Relaxed structures from a DFT study of the aqueous oxidation of the Si-Si bond of SiH2(SiH3)-SiH3 (a cluster model of silicon) by H2O2 with F⁻; 3 further explicit waters, its parts already together, multistep oxidation

They can include metastable forms and fragments. Learned potentials proposed many of the starting structures.

The reactants' complex (1 F, 16 H, 5 O and 3 Si atoms, charge -1, singlet), relaxed in B3LYP-D4 in a continuum of water:
25
pbc="F F F"
Si -1.587 2.454 0.529
Si -2.002 0.631 -0.89
Si -2.124 -1.346 0.369
O 1.018 -1.685 -1.523
O 2.059 -2.619 -1.154
F 2.038 0.518 -0.786
O 1.345 2.789 -1.843
O 1.837 0.073 1.739
O 1.731 -2.636 1.529
H -2.671 2.544 1.544
H -0.297 2.272 1.244
H -1.542 3.738 -0.219
H -0.948 0.536 -1.933
H -3.307 0.841 -1.578
H -2.182 -2.551 -0.5
H -0.961 -1.468 1.282
H -3.36 -1.311 1.198
H 1.419 -0.792 -1.269
H 1.933 -2.704 -0.167
H 1.588 1.909 -1.445
H 0.546 2.612 -2.36
H 1.004 0.472 2.033
H 1.903 0.301 0.765
H 1.724 -1.653 1.678
H 0.834 -2.926 1.756

The products' complex (1 F, 16 H, 5 O and 3 Si atoms, charge -1, singlet), relaxed in B3LYP-D4 in a continuum of water:
25
pbc="F F F"
Si -1.499 -1.143 -0.441
Si 0.819 -1.213 -0.036
Si 1.563 -0.923 -3.059
O 1.265 -0.33 -1.566
O -0.141 1.816 3.108
F 0.398 -2.11 1.535
O -0.754 -0.88 3.581
O 0.666 2.279 -1.379
O -1.155 2.62 0.63
H -2.231 -0.501 0.69
H -2.067 -2.518 -0.57
H -1.884 -0.403 -1.677
H 1.6 -2.422 -0.426
H 1.462 -0.165 0.796
H 0.455 -1.803 -3.526
H 1.703 0.207 -4.012
H 2.814 -1.729 -3.09
H 0.922 1.321 -1.453
H -0.38 0.873 3.248
H -0.35 -1.365 2.82
H -1.708 -1.017 3.484
H -0.515 2.468 -0.11
H 1.483 2.742 -1.142
H -0.506 2.045 2.224
H -1.962 2.152 0.37

An intermediate (1 F, 16 H, 5 O and 3 Si atoms, charge -1, singlet), relaxed in B3LYP-D4 in a continuum of water:
25
pbc="F F F"
Si -1.689 0.053 -3.215
Si 0.411 -0.244 -2.209
Si 0.242 -2.087 -0.739
O 0.117 -1.3 2.011
O 0.304 -0.702 0.689
F -0.933 2.454 2.71
O 2.618 0.655 1.029
O 1.203 0.816 3.432
O -1.424 1.213 0.721
H -1.677 1.073 -4.301
H -2.697 0.483 -2.207
H -2.168 -1.226 -3.809
H 1.376 -0.578 -3.298
H 0.832 1.076 -1.655
H 1.432 -2.715 -0.091
H -1.094 -2.484 -0.201
H 0.199 -3.064 -1.95
H 0.481 -0.592 2.602
H -0.767 0.432 0.672
H 1.796 0.146 0.795
H 2.601 1.434 0.454
H 0.496 1.476 3.279
H 1.824 0.943 2.68
H -1.174 1.919 1.853
H -2.31 0.819 0.747
